Relaxed surfaces of SrAl4Cu9 (R3c)

Miller indices refer to the conventional cell with roughly a = 8.3 Å, c = 20.4 Å. A slab's termination, or an adsorbate's site, needn't be the most stable one. Unless it was free, the lattice is the bulk crystal's, which may come from another functional.

A (10-11) slab (16 Al, 36 Cu and 4 Sr atoms), relaxed in r2SCAN with the first 21 atoms held:
56
Lattice="8.2987 0 0 -4.1309 7.1975 0 0 0 28.6792" pbc="T T F"
Cu -2.41 5.102 12.317
Al 1.574 6.844 12.349
Cu 0.962 2.54 12.364
Al -0.009 4.811 12.795
Cu -1.473 2.813 13.196
Cu 2.444 4.499 13.21
Cu -0.897 7.07 13.229
Al 4.707 3.858 14.088
Cu 5.112 1.246 14.191
Cu 2.676 2.122 14.172
Sr 8.29 0.005 14.488
Cu -1.457 5.004 14.782
Cu 0.995 5.941 14.797
Al 0.558 3.311 14.861
Al 3.165 0.023 15.743
Cu 2.692 4.346 15.712
Cu 6.593 2.696 15.758
Al 4.14 2.408 16.189
Cu 5.631 0.435 16.604
Cu 1.739 2.054 16.623
Cu 5.144 4.672 16.59
Sr -0.054 4.748 7.885
Al 4.67 0.981 8.233
Cu 2.781 2.603 8.343
Cu 5.109 3.433 8.443
Cu 2.488 0.312 9.033
Cu 6.796 1.898 9.036
Al 0.061 0.069 9.072
Al 3.214 4.849 9.052
Cu 0.923 2.233 9.831
Cu -2.667 5.346 9.807
Cu 1.858 6.819 9.77
Al -1.014 3.6 10.719
Cu 1.473 4.535 10.795
Cu -0.447 6.234 10.773
Sr 4.111 2.409 11.235
Al 1.523 0.242 11.432
Cu 7.415 1.131 11.372
Cu 3.666 5.803 11.405
Cu -0.498 1.39 17.519
Al 3.223 6.043 17.471
Cu -2.68 6.969 17.548
Sr 0.015 4.758 17.731
Cu 3.717 0.944 18.249
Cu 3.203 3.553 18.183
Al 5.653 2.725 18.377
Cu 6.018 0.383 19.086
Al 1.599 1.935 19.147
Cu 4.986 5.037 19.078
Cu 2.588 5.308 19.793
Cu -0.777 2.261 19.883
Cu -1.767 6.854 19.862
Al 4.146 7.167 19.956
Cu -1.393 4.532 20.391
Cu 0.914 3.828 20.549
Al 0.451 6.306 20.524

A (10-11) slab (32 Al, 72 Cu and 8 Sr atoms), relaxed in r2SCAN with the first 42 atoms held:
112
Lattice="8.2987 0 0 -0.037 14.395 0 0 0 28.9768" pbc="T T F"
Al 0.985 2.426 12.349
Cu 1.457 6.748 12.317
Al 5.115 9.624 12.349
Cu 5.588 13.946 12.317
Cu 5.855 5.099 12.364
Cu 1.687 12.296 12.364
Al 0.009 4.811 12.795
Al 4.14 12.008 12.795
Cu 6.817 2.838 13.21
Cu 2.41 4.457 13.229
Cu 7.304 7.075 13.196
Cu 2.649 10.035 13.21
Cu 6.541 11.654 13.229
Cu 3.136 14.272 13.196
Al 5.134 1.195 14.088
Al 0.966 8.392 14.088
Cu 2.667 2.144 14.191
Cu 4.639 3.82 14.172
Cu 6.798 9.341 14.191
Cu 0.472 11.017 14.172
Sr 0.009 0.005 14.488
Sr 4.14 7.203 14.488
Cu 0.49 3.377 14.797
Cu 0.897 5.97 14.782
Cu 4.621 10.575 14.797
Cu 5.028 13.168 14.782
Al 6.725 5.066 14.861
Al 2.557 12.263 14.861
Cu 6.56 2.699 15.712
Al 2.576 4.441 15.743
Cu 2.392 9.897 15.712
Al 6.707 11.639 15.743
Cu 3.187 0.137 15.758
Cu 7.318 7.334 15.758
Al 4.158 2.408 16.189
Al -0.01 9.605 16.189
Cu 5.622 0.41 16.59
Cu 1.705 2.097 16.604
Cu 5.047 4.667 16.623
Cu 1.455 7.608 16.59
Cu 5.836 9.294 16.604
Cu 0.879 11.864 16.623
Sr 4.108 12.087 7.877
Al 6.793 9.881 8.25
Cu 0.836 10.683 8.348
Al 2.593 2.695 8.359
Cu 4.949 3.466 8.392
Cu 4.549 1.057 8.471
Cu 0.397 8.245 8.51
Cu 2.372 0.356 9.037
Cu 7.296 12.094 9.034
Al 6.731 2.01 9.078
Cu 3.201 4.917 9.095
Al 4.166 7.136 9.082
Cu 6.507 7.602 9.082
Al 2.575 9.203 9.05
Al -0.024 14.313 9.055
Cu 0.791 2.152 9.832
Cu 1.839 6.862 9.847
Cu 4.949 9.412 9.777
Cu 1.432 12.486 9.822
Cu 5.923 14.042 9.814
Cu 5.602 5.289 9.861
Al 7.821 6.203 10.573
Cu 1.469 4.449 10.745
Al 3.585 13.489 10.716
Cu 7.325 3.657 10.798
Cu 3.154 10.868 10.792
Cu 5.591 11.678 10.777
Sr 4.182 2.44 11.242
Sr 0.009 9.611 11.231
Cu 1.418 0.192 11.388
Cu 7.332 1.118 11.429
Cu 5.575 7.392 11.381
Cu 3.183 8.339 11.42
Al 7.715 12.949 11.429
Al 3.589 5.768 11.468
Al 7.759 1.382 17.479
Cu 5.563 6.942 17.536
Al 3.597 8.605 17.511
Cu 1.411 14.134 17.522
Cu 3.196 6.062 17.562
Cu 7.322 13.233 17.585
Sr 8.247 4.797 17.729
Sr 4.096 12.004 17.749
Cu 5.61 2.648 18.204
Al 7.75 8.075 18.247
Cu 1.437 9.838 18.176
Cu 7.259 10.7 18.213
Cu 3.098 3.509 18.257
Al 3.674 0.94 18.371
Cu 5.999 0.33 19.084
Cu 1.454 1.779 19.088
Al 5.01 4.879 19.143
Cu 1.805 7.568 19.112
Al 0.856 12.095 19.093
Cu 5.614 9.051 19.164
Cu 7.438 2.3 19.807
Cu 2.651 5.326 19.882
Cu 6.499 6.79 19.915
Al 4.113 7.26 19.939
Cu 3.23 9.518 19.851
Cu 2.307 13.959 19.891
Al 8.249 0.013 19.966
Cu 6.798 12.42 19.957
Cu 0.453 6.135 20.446
Cu 4.574 13.328 20.421
Al 1.071 3.658 20.528
Cu 6.981 4.504 20.545
Cu 2.743 11.705 20.603
Al 5.094 10.88 20.7
Sr 0.081 9.512 21.086

A (01-12) slab (16 Al, 36 Cu and 4 Sr atoms), relaxed in r2SCAN with the first 18 atoms held:
56
Lattice="8.2987 0 0 0 8.3171 0 0 0 26.3126" pbc="T T F"
Cu 6.789 1.481 11.193
Cu 2.639 2.677 11.193
Cu 5.594 5.637 11.164
Cu 1.445 6.839 11.164
Cu 0.925 0.96 11.897
Cu 5.075 3.199 11.897
Al 3.128 5.172 11.998
Al 7.277 7.303 11.998
Sr 4.104 0 12.738
Sr 8.253 4.159 12.738
Cu 7.346 0.951 13.575
Cu 3.196 3.207 13.575
Cu 5.089 5.139 13.589
Cu 0.939 7.336 13.589
Al 1.518 1.539 14.267
Al 5.667 2.62 14.267
Cu 2.637 5.668 14.363
Cu 6.786 6.808 14.363
Cu 3.326 5.078 7.813
Cu 7.475 7.397 7.813
Cu 0.929 0.921 7.862
Cu 5.078 3.238 7.862
Al 5.734 5.687 8.385
Al 1.584 6.789 8.385
Cu 6.833 1.502 8.537
Cu 2.684 2.656 8.537
Al 4.658 1.517 9.717
Al 0.509 2.642 9.717
Cu 2.417 0.523 9.849
Cu 6.566 3.636 9.849
Cu 1.745 4.744 9.829
Cu 7.801 5.808 9.837
Cu 3.651 6.668 9.837
Cu 5.894 7.731 9.829
Al 8.28 0.01 9.856
Al 4.131 4.149 9.856
Al 8.215 0.033 15.652
Cu 5.812 0.564 15.704
Cu 3.589 1.688 15.698
Cu 7.738 2.47 15.698
Cu 1.662 3.595 15.704
Al 4.066 4.125 15.652
Cu 6.537 4.67 15.682
Al 0.499 5.772 15.673
Al 4.648 6.703 15.673
Cu 2.388 7.806 15.682
Cu 1.417 1.508 17.123
Cu 5.566 2.65 17.123
Cu 2.58 5.633 17.079
Cu 6.73 6.843 17.079
Cu 4.973 5.102 17.678
Cu 0.824 7.373 17.678
Al 7.298 0.918 17.913
Al 3.148 3.24 17.913
Sr 8.145 4.197 18.456
Sr 3.996 8.279 18.456

A (10-10) slab (40 Al, 90 Cu and 10 Sr atoms), relaxed in r2SCAN with the first 42 atoms held:
140
Lattice="8.3171 0 0 0 20.3049 0 0 0 27.191" pbc="T T F"
Cu 0.519 1.975 12.074
Cu 7.799 12.128 12.074
Cu 3.199 5.359 12.234
Cu 5.118 15.512 12.234
Cu 0.951 8.182 12.288
Cu 7.366 18.335 12.288
Cu 4.717 1.414 12.502
Cu 3.6 11.567 12.502
Cu 2.677 2.966 13.069
Cu 5.64 13.118 13.069
Al 2.552 0.446 13.179
Al 5.765 10.598 13.179
Cu 6.808 8.182 13.255
Cu 1.51 18.335 13.255
Al 5.172 3.83 13.443
Al 3.145 13.983 13.443
Sr 0 5.054 13.482
Al 0 10.119 13.482
Sr 0 15.206 13.482
Al 0 20.271 13.482
Cu 5.139 6.35 13.606
Cu 3.178 16.502 13.606
Cu 6.839 1.975 13.737
Cu 1.478 12.128 13.737
Al 2.62 7.214 13.824
Cu 2.462 9.734 13.771
Al 5.697 17.367 13.824
Cu 5.855 19.886 13.771
Cu 4.677 8.744 14.475
Cu 3.64 18.896 14.475
Cu 0.96 1.975 14.635
Cu 7.357 12.128 14.635
Cu 3.207 4.798 14.689
Cu 5.11 14.951 14.689
Cu 0.558 8.182 14.903
Cu 7.759 18.335 14.903
Cu 6.836 9.734 15.47
Cu 1.481 19.886 15.47
Al 6.711 7.214 15.58
Al 1.606 17.367 15.58
Cu 5.668 4.798 15.656
Cu 2.649 14.951 15.656
Cu 4.573 8.211 8.126
Cu 3.744 18.363 8.126
Al 8.151 6.762 8.359
Al 0.166 16.915 8.359
Al 2.403 7.201 8.479
Al 5.914 17.354 8.479
Al 3.252 0.435 8.639
Cu 1.466 4.898 8.559
Al 5.065 10.587 8.639
Cu 6.852 15.05 8.559
Sr 0.016 1.645 8.664
Sr 8.301 11.797 8.664
Cu 2.702 9.648 8.802
Cu 5.615 19.801 8.802
Cu 3.15 2.962 8.899
Cu 5.167 13.115 8.899
Al 5.633 3.942 9.047
Cu 6.737 8.767 9.018
Al 2.684 14.095 9.047
Cu 1.58 18.92 9.018
Cu 5.861 6.396 9.074
Cu 2.456 16.549 9.074
Cu 3.635 5.382 9.64
Cu 4.683 15.535 9.64
Cu 5.136 1.59 9.792
Cu 0.78 8.657 9.807
Cu 3.181 11.742 9.792
Cu 7.537 18.809 9.807
Cu 7.721 4.85 9.984
Cu 0.596 15.002 9.984
Cu 1.45 6.344 10.731
Cu 6.867 16.496 10.731
Al 1.543 3.823 10.768
Al 6.774 13.975 10.768
Cu 2.66 1.409 10.863
Cu 5.657 11.562 10.863
Al 7.353 7.199 11.005
Al 0.964 17.351 11.005
Al 4.147 3.382 11.112
Al 4.17 13.535 11.112
Sr 4.171 8.396 11.171
Cu 7.325 9.746 11.224
Sr 4.147 18.549 11.171
Cu 0.992 19.899 11.224
Al 6.77 0.442 11.35
Al 1.547 10.594 11.35
Cu 6.651 2.992 11.363
Cu 5.647 5.376 11.379
Cu 1.666 13.144 11.363
Cu 2.67 15.529 11.379
Al 7.307 0.438 15.829
Sr 4.159 1.677 15.816
Al 1.01 10.591 15.829
Sr 4.158 11.829 15.816
Al 4.138 6.722 15.9
Al 4.179 16.875 15.9
Cu 7.382 2.982 16.027
Cu 0.935 13.134 16.027
Cu 2.686 8.732 16.136
Cu 5.631 18.884 16.136
Al 1.484 3.818 16.24
Cu 1.686 6.348 16.152
Al 6.833 13.97 16.24
Cu 6.631 16.5 16.152
Cu 7.803 5.336 16.831
Cu 0.515 15.488 16.831
Cu 5.173 8.726 16.968
Cu 3.144 18.879 16.968
Cu 0.883 1.385 17.156
Cu 7.434 11.538 17.156
Cu 3.628 4.779 17.33
Cu 4.689 14.931 17.33
Cu 5.635 6.335 17.847
Cu 2.682 16.488 17.847
Cu 6.756 1.434 17.992
Al 5.824 3.829 17.996
Cu 1.561 11.587 17.992
Al 2.493 13.982 17.996
Al 3.139 7.156 18.317
Sr 0.041 8.471 18.327
Cu 3.25 9.73 18.314
Al 5.179 17.308 18.317
Sr 8.276 18.623 18.327
Cu 5.068 19.883 18.314
Cu 2.467 2.904 18.381
Cu 1.443 5.277 18.425
Cu 5.85 13.057 18.381
Cu 6.874 15.429 18.425
Al 2.654 0.438 18.578
Al 0.051 3.192 18.629
Al 5.663 10.59 18.578
Al 8.266 13.345 18.629
Cu 4.597 1.915 18.889
Cu 3.72 12.068 18.889
Cu 7.391 5.355 19.222
Cu 0.926 15.507 19.222
Cu 5.138 8.278 19.296
Cu 3.179 18.431 19.296

A (0001) slab (16 Al, 36 Cu and 4 Sr atoms), relaxed in r2SCAN with the first 21 atoms held:
56
Lattice="8.3171 0 0 -4.1586 7.2028 0 0 0 28.6311" pbc="T T F"
Cu -1.481 2.814 12.074
Cu 2.462 4.513 12.074
Cu -0.981 7.079 12.074
Al 0 4.802 12.459
Al 1.014 2.44 12.939
Al -2.552 5.105 12.939
Al 1.539 6.861 12.939
Cu 1.51 0.227 13.907
Cu 7.366 1.194 13.907
Cu 3.6 5.782 13.907
Sr 4.159 2.401 14.163
Cu -0.96 3.649 14.468
Cu 1.478 4.547 14.468
Cu -0.519 6.21 14.468
Cu 0.981 2.277 15.459
Cu -2.677 5.215 15.459
Cu 1.696 6.914 15.459
Al 0 0 15.844
Al 2.552 0.303 16.323
Al 6.778 2.059 16.323
Al 3.145 4.841 16.323
Cu -0.409 1.344 8.194
Cu 3.199 6.176 8.194
Cu -2.79 6.885 8.194
Al 4.159 2.401 8.602
Cu 5.693 0.549 8.833
Cu 1.788 1.998 8.833
Cu 4.995 4.656 8.833
Al 3.304 0.106 9.579
Al 6.574 2.808 9.579
Al 2.598 4.289 9.579
Cu 0.503 3.344 10.489
Cu -1.514 5.095 10.489
Cu 1.011 5.967 10.489
Sr 0 0 10.889
Cu 5.081 1.281 11.134
Cu 2.727 2.163 11.134
Cu 4.668 3.76 11.134
Cu 4.704 1.006 17.276
Cu 2.678 2.626 17.276
Cu 5.093 3.571 17.276
Sr 0 4.802 17.435
Cu 0.49 1.415 17.842
Cu -3.178 6.071 17.842
Cu 2.688 6.919 17.842
Cu 2.679 0.522 18.874
Cu 6.525 2.059 18.874
Cu 3.271 4.622 18.874
Al 4.159 2.401 19.378
Al 5.152 0.045 19.612
Al 1.621 2.719 19.612
Al 5.702 4.44 19.612
Cu -0.497 3.471 20.368
Cu 1.401 5.037 20.368
Cu -0.904 5.898 20.368
Sr 0 0 20.718

A (11-20) slab (24 Al, 54 Cu and 6 Sr atoms), relaxed in r2SCAN:
84
Lattice="8.2987 0 0 -0.037 11.7491 0 0 0 27.8757" pbc="T T F"
Al 0.054 0.092 7.725
Sr 4.081 2.904 7.862
Cu 2.36 0.083 8.427
Cu 5.919 5.827 8.436
Cu 0.937 2.159 8.834
Cu 7.361 3.721 8.836
Al 7.249 8.054 8.88
Cu 0.876 9.657 8.91
Al 1.4 4.604 9.128
Cu 6.836 1.334 9.208
Cu 1.337 7.229 9.24
Cu 6.876 10.483 9.2
Al 4.707 11.684 9.283
Cu 3.532 5.826 9.417
Cu 7.735 5.882 10.102
Al 0.566 0.028 10.366
Al 5.616 4.419 10.37
Cu 5.532 7.199 10.38
Cu 2.691 10.429 10.38
Cu 2.696 1.372 10.457
Al 3.166 8.083 10.696
Cu 5.179 9.629 10.837
Cu 5.108 2.066 10.89
Cu 3.126 3.753 10.881
Cu 1.622 5.885 11.316
Cu 6.567 11.726 11.366
Al 4.023 5.864 11.846
Sr 8.274 2.947 11.872
Sr -0.002 8.773 11.906
Al 4.15 11.707 11.872
Cu 6.543 5.865 12.338
Cu 1.8 0.007 12.468
Cu 5.09 3.785 12.823
Cu 5.072 7.94 12.787
Cu 3.239 9.612 12.773
Al 3.176 2.178 12.864
Cu 5.652 1.372 13.324
Cu 2.624 7.259 13.345
Cu 2.643 4.543 13.389
Al 5.721 10.277 13.4
Al 0.511 5.883 13.515
Cu 7.808 11.726 13.536
Cu 3.659 11.726 14.34
Al 4.66 5.883 14.36
Cu 6.793 4.543 14.486
Cu 6.774 7.259 14.531
Al 1.572 10.277 14.476
Cu 1.503 1.372 14.552
Al 7.325 2.178 15.012
Cu 0.94 3.785 15.052
Cu 0.922 7.94 15.088
Cu 7.388 9.612 15.103
Cu 5.949 0.007 15.407
Cu 2.393 5.865 15.537
Sr 4.125 2.947 16.004
Al 8.173 5.864 16.03
Sr 4.147 8.773 15.97
Al 0 11.707 16.004
Cu 2.417 11.726 16.51
Cu 5.772 5.885 16.559
Cu 0.959 2.066 16.985
Cu 7.276 3.753 16.995
Cu 1.03 9.629 17.039
Al 7.315 8.083 17.18
Cu 6.846 1.372 17.419
Al 4.715 0.028 17.51
Al 1.466 4.419 17.506
Cu 1.383 7.199 17.495
Cu 6.84 10.429 17.495
Cu 3.586 5.882 17.774
Cu 7.682 5.826 18.459
Cu 5.487 7.229 18.635
Al 0.558 11.684 18.592
Cu 2.686 1.334 18.668
Al 5.549 4.604 18.747
Cu 2.727 10.483 18.675
Cu 5.086 2.159 19.042
Cu 3.211 3.721 19.04
Al 3.1 8.054 18.996
Cu 5.026 9.657 18.966
Cu 6.51 0.083 19.449
Cu 1.77 5.827 19.439
Sr 8.231 2.904 20.013
Al 4.203 0.092 20.151

A (02-21) slab (24 Al, 54 Cu and 6 Sr atoms), relaxed in r2SCAN with the first 33 atoms held:
84
Lattice="8.3171 0 0 -4.1586 13.7479 0 0 0 26.4635" pbc="T T F"
Cu 4.717 1.564 11.246
Cu -0.981 9.982 11.422
Cu -2.649 11.848 11.397
Al 2.552 0.492 11.744
Cu 3.199 5.495 11.671
Al 1.539 10.795 11.788
Al 4.159 13.715 11.958
Cu 2.677 2.992 12.075
Cu 0.951 8.265 12.218
Cu 1.696 13.285 12.176
Cu 6.839 1.9 12.56
Al 5.172 3.778 12.595
Cu -0.519 12.187 12.696
Sr 0 4.976 12.847
Cu 3.6 11.56 13.019
Cu 5.139 6.231 13.195
Cu -1.51 8.096 13.17
Cu 0.96 1.744 13.444
Al -2.552 10.488 13.517
Al 2.62 7.044 13.561
Al 0 9.963 13.731
Cu -2.677 12.989 13.848
Cu 2.462 9.534 13.949
Cu 3.207 4.514 13.991
Cu 1.478 11.897 14.333
Al 7.303 0.027 14.368
Cu 4.677 8.436 14.469
Sr 4.159 1.225 14.62
Cu 0.558 7.809 14.792
Cu 5.668 4.345 14.943
Cu 7.336 2.479 14.968
Cu -0.96 11.74 15.217
Al -1.606 6.737 15.29
Cu 1.49 5.727 7.999
Cu 3.234 3.818 8.059
Al -0.157 7.572 8.093
Cu 4.595 8.988 8.126
Al 2.398 7.988 8.242
Al 5.7 4.618 8.312
Cu 5.899 7.049 8.731
Cu 5.077 2.171 8.762
Cu 2.724 10.307 8.994
Al -3.235 11.253 9.037
Cu 3.669 6.047 9.141
Cu -1.565 9.406 9.104
Sr 0.006 12.477 9.257
Cu -0.582 5.433 9.404
Cu 2.677 1.841 9.633
Cu -3.163 13.668 9.708
Al 1.455 4.135 9.867
Cu 0.81 9.17 9.859
Al 6.83 0.877 9.987
Al 4.117 3.776 10.252
Cu 6.709 3.36 10.418
Cu 1.457 6.707 10.372
Cu 3.182 12.143 10.402
Cu 5.635 5.663 10.827
Al -0.972 7.528 10.796
Cu 0.542 2.129 10.92
Sr 4.16 8.676 11.148
Al 1.482 3.267 15.351
Al 4.135 6.185 15.483
Cu 1.685 5.784 15.679
Cu -1.482 9.206 15.653
Cu 0.907 0.711 15.831
Cu 2.691 8.14 16.141
Cu -0.506 4.665 16.185
Al 1.048 10.033 16.164
Sr 4.177 11.189 16.448
Cu 3.649 4.019 16.571
Cu 6.78 0.631 16.68
Cu 0.94 12.527 16.67
Cu 5.106 7.886 16.96
Al 5.847 2.992 17.09
Al -1.48 13.279 17.128
Cu 2.483 2.007 17.314
Cu 5.645 5.488 17.359
Cu -0.927 10.85 17.414
Al 0.083 2.255 17.581
Cu 4.617 0.961 17.668
Cu 1.492 4.38 17.746
Al 3.244 6.266 17.915
Sr -0.011 7.452 18.083
Cu -0.881 4.277 18.524

A (11-23) slab (24 Al, 54 Cu and 6 Sr atoms), relaxed in r2SCAN with the first 32 atoms held:
84
Lattice="8.2987 0 0 -4.1309 13.7896 0 0 0 25.8606" pbc="T T F"
Cu 4.695 10.993 10.917
Sr 4.195 3.748 11.074
Cu 0.546 10.3 11.243
Cu -0.939 4.998 11.426
Cu 5.662 6.837 11.416
Cu 3.224 0.496 11.676
Cu -1.684 9.281 11.751
Cu 1.512 5.807 11.901
Al 4.214 8.759 11.954
Cu -1.427 11.768 12.052
Cu 0.953 3.244 12.236
Cu 1.761 8.296 12.188
Cu 2.723 10.681 12.564
Al 1.04 12.543 12.608
Al -0.502 7.319 12.666
Sr -4.085 13.776 12.846
Al 6.781 3.008 13.113
Al 3.647 6.463 13.069
Cu 5.102 1.203 13.197
Cu 5.91 5.472 13.518
Al -3.109 10.615 13.516
Al 2.631 2.03 13.574
Al 0.064 4.997 13.726
Cu 5.678 8.015 13.85
Cu 2.466 4.508 13.998
Cu -0.921 13.251 14.033
Cu 3.242 8.787 14.265
Cu 1.528 6.933 14.36
Cu 4.695 3.468 14.46
Sr 0.064 10.013 14.617
Cu 0.546 2.775 14.786
Cu 1.531 13.102 14.959
Cu 1.506 0.69 8.037
Al -0.046 2.587 8.101
Cu -0.908 12.609 8.057
Cu 4.609 3.845 8.172
Cu 2.316 3.085 8.311
Cu 3.276 7.841 8.358
Cu 1.481 13.331 8.458
Cu 6.033 1.981 8.72
Cu 2.772 5.434 8.731
Cu 0.849 10.856 8.777
Al 3.728 1.18 8.886
Al 5.156 6.228 8.949
Cu 6.819 4.395 9.077
Sr 0.039 7.513 9.276
Al 7.794 0.247 9.438
Al -1.579 10.572 9.537
Cu 5.176 8.655 9.665
Al 0.927 4.291 9.956
Al 2.675 9.633 9.98
Cu -2.45 13 10.009
Al 0.026 12.593 10.238
Cu 1.519 1.728 10.366
Cu 2.482 12.081 10.461
Cu 3.234 6.973 10.574
Cu 7.413 2.507 10.722
Cu 5.681 0.684 10.847
Cu 3.279 11.274 14.961
Cu -0.919 6.801 15.147
Cu 6.652 1.719 15.282
Cu -2.601 12.051 15.422
Al 4.207 1.216 15.456
Cu 6.857 4.204 15.615
Cu 1.731 0.793 15.688
Cu 5.053 9.484 15.872
Cu 2.756 3.178 16.144
Al 1.077 5.065 16.167
Al 3.68 13.502 16.233
Sr 4.226 6.23 16.389
Al 2.648 9.306 16.612
Cu 0.931 7.532 16.745
Al -0.36 12.646 16.829
Cu 1.942 11.76 17.035
Al 5.167 3.016 17.126
Al -1.429 8.305 17.111
Cu 5.687 0.511 17.29
Cu -0.956 5.85 17.349
Cu -1.74 10.726 17.402
Cu 0.478 9.887 17.559
Al 4.234 11.22 17.559
Cu 3.299 1.231 17.684
Cu -2.585 13.18 17.687
Sr 0.141 2.464 18.012

A (12-32) slab (32 Al, 72 Cu and 8 Sr atoms), relaxed in r2SCAN with the first 45 atoms held:
112
Lattice="11.7492 0 0 -5.8354 13.1242 0 0 0 25.7029" pbc="T T F"
Cu 0.026 5.083 10.846
Al 0.03 11.809 10.949
Cu 2.124 1.441 11.18
Al 9.575 1.352 11.216
Cu -1.345 9.548 11.323
Cu 1.36 9.564 11.299
Cu 4.504 0.738 11.504
Cu 7.208 0.736 11.533
Cu 3.807 3.215 11.781
Cu 7.99 3.227 11.807
Cu 5.9 4.754 11.83
Sr -2.898 6.536 11.879
Sr 2.976 6.536 11.879
Cu 5.887 8.362 11.9
Al 3.726 9.865 11.922
Cu -3.725 9.915 12.005
Al -4.409 12.447 12.231
Cu 4.568 12.35 12.262
Cu -1.333 3.542 12.437
Al 1.439 3.601 12.52
Cu -2.041 11.694 12.59
Cu 2.141 11.719 12.576
Cu 0.018 1.355 12.744
Cu 0.013 8.008 12.959
Al 5.878 2.32 13.161
Al 0.058 10.463 13.19
Al 5.933 10.463 13.19
Cu 0.031 5.533 13.332
Cu 0.052 12.954 13.476
Al 5.892 6.556 13.579
Al -2.148 9.223 13.845
Cu 2.15 9.312 13.809
Cu 7.221 4.311 13.928
Cu 4.517 4.295 13.952
Cu 4.53 8.609 14.133
Cu 7.234 8.607 14.162
Cu -3.733 11.098 14.437
Cu 3.833 11.086 14.411
Sr 2.963 1.283 14.508
Sr 8.838 1.283 14.508
Cu 0 3.109 14.53
Cu 5.927 12.625 14.46
Al 9.588 4.612 14.552
Cu 2.137 4.662 14.634
Al 1.452 7.194 14.861
Al 5.756 7.931 7.793
Cu 5.81 5.517 7.903
Al -0.091 7.871 7.925
Al 5.91 12.745 8.053
Cu 5.914 2.936 8.242
Cu 5.869 10.338 8.336
Al -0.037 3.963 8.389
Al 3.624 6.517 8.58
Cu 7.929 6.808 8.623
Cu 1.279 1.665 8.689
Cu 10.464 1.651 8.765
Cu 1.218 6.029 8.864
Cu -1.439 6.003 8.963
Al 3.687 2.022 9.248
Sr -2.825 11.736 9.179
Sr 2.882 11.72 9.155
Cu 5.841 0.585 9.3
Cu 2.068 8.342 9.251
Cu -2.109 8.407 9.279
Cu -0.008 9.877 9.291
Cu 8.007 1.988 9.374
Al 7.451 4.556 9.451
Cu 4.51 4.475 9.679
Cu 4.469 8.761 9.781
Cu 2.111 3.883 9.891
Al 7.24 8.843 9.855
Cu 9.699 3.765 9.954
Cu 5.869 6.603 10.202
Cu -0.008 0.151 10.411
Al 0.06 2.606 10.588
Al 5.926 2.627 10.595
Al -0.008 7.555 10.574
Cu 5.905 10.798 10.727
Cu -1.345 7.089 14.878
Cu -1.347 11.402 15.04
Al 1.491 11.446 15.112
Cu 3.843 6.468 15.18
Cu 7.962 6.467 15.159
Cu 0.05 9.247 15.361
Cu 5.868 2.698 15.56
Al 5.906 5.154 15.772
Al 5.924 10.256 15.823
Cu 5.879 0.234 15.958
Al 0.015 5.215 15.993
Cu 5.912 7.714 16.133
Al 0.017 1.22 16.367
Cu 8.021 3.946 16.501
Cu 4.532 12.255 16.504
Cu -1.359 3.319 16.63
Cu -4.442 12.248 16.551
Cu 1.281 3.32 16.677
Al 3.634 3.888 16.736
Cu -2.159 5.867 16.944
Cu 2.186 5.904 16.921
Cu 0.066 7.416 16.946
Sr -2.867 9.135 17.127
Sr 3.006 9.161 17.132
Cu 0.03 11.07 17.054
Cu 2.135 12.569 17.143
Al -2.029 12.499 17.176
Cu 2.308 1.295 17.423
Cu 9.531 1.244 17.494
Cu 4.666 1.739 17.504
Al 7.175 1.781 17.546
Cu 4.627 6.084 17.589
Al 7.228 6.154 17.775
Cu 5.911 3.911 17.86

A (10-14) slab (24 Al, 54 Cu and 6 Sr atoms), relaxed in r2SCAN with the first 28 atoms held:
84
Lattice="8.3171 0 0 0 11.7492 0 0 0 27.2907" pbc="T T F"
Sr 0 2.911 11.849
Sr 0 8.786 11.849
Al 4.159 5.842 11.859
Al 4.159 11.717 11.859
Cu 1.696 5.857 12.34
Cu 6.621 11.731 12.34
Al 5.172 2.175 12.827
Cu 3.207 3.751 12.754
Al 3.145 8.049 12.827
Cu 5.11 9.625 12.754
Cu 2.677 1.371 13.318
Cu 5.668 4.541 13.311
Cu 5.64 7.245 13.318
Cu 2.649 10.416 13.311
Cu 7.799 5.862 13.555
Cu 0.519 11.736 13.555
Cu 4.717 0.013 14.26
Cu 3.6 5.888 14.26
Al 1.539 4.448 14.43
Al 6.778 10.323 14.43
Cu 6.839 1.346 14.513
Cu 1.478 7.221 14.513
Cu 0.96 2.08 15.03
Cu 7.336 3.772 15.011
Cu 7.357 7.955 15.03
Cu 0.981 9.647 15.011
Al 2.552 0.009 15.441
Al 5.765 5.884 15.441
Al 8.27 5.644 7.691
Al 0.047 11.519 7.691
Sr 4.092 2.823 7.868
Sr 4.225 8.697 7.868
Cu 2.313 5.867 8.34
Cu 6.004 11.742 8.34
Al 7.374 2.079 8.624
Al 0.943 7.953 8.624
Cu 0.939 3.649 8.737
Cu 7.378 9.523 8.737
Cu 1.446 1.24 9.135
Cu 6.871 7.115 9.135
Cu 6.811 4.423 9.179
Cu 1.506 10.298 9.179
Cu 4.687 5.811 9.411
Cu 3.63 11.685 9.411
Cu 0.53 5.827 10.199
Cu 7.788 11.701 10.199
Al 2.644 4.431 10.292
Al 5.673 10.306 10.292
Cu 5.632 1.368 10.362
Cu 2.685 7.243 10.362
Cu 3.15 2.042 10.855
Cu 5.109 3.749 10.878
Cu 5.167 7.917 10.855
Cu 3.208 9.624 10.878
Al 6.684 5.842 11.293
Al 1.633 11.717 11.293
Sr 4.167 2.92 15.963
Al 0.035 5.864 15.99
Sr 4.15 8.795 15.963
Al 8.283 11.739 15.99
Cu 2.481 5.857 16.474
Cu 5.836 11.732 16.474
Cu 1.014 3.776 16.953
Cu 7.303 9.651 16.953
Al 7.343 2.209 17.077
Al 0.974 8.083 17.077
Cu 1.449 1.385 17.403
Cu 6.835 4.558 17.385
Cu 6.869 7.26 17.403
Cu 1.482 10.433 17.385
Cu 3.643 0.024 17.714
Cu 4.674 5.899 17.714
Cu 7.738 0.014 18.39
Cu 0.579 5.889 18.39
Cu 5.546 1.312 18.578
Al 2.73 4.578 18.648
Cu 2.771 7.187 18.578
Al 5.587 10.453 18.648
Cu 3.21 2.156 18.914
Cu 5.096 3.72 18.868
Cu 5.107 8.031 18.914
Cu 3.221 9.595 18.868
Al 1.804 0.017 19.384
Al 6.513 5.892 19.384
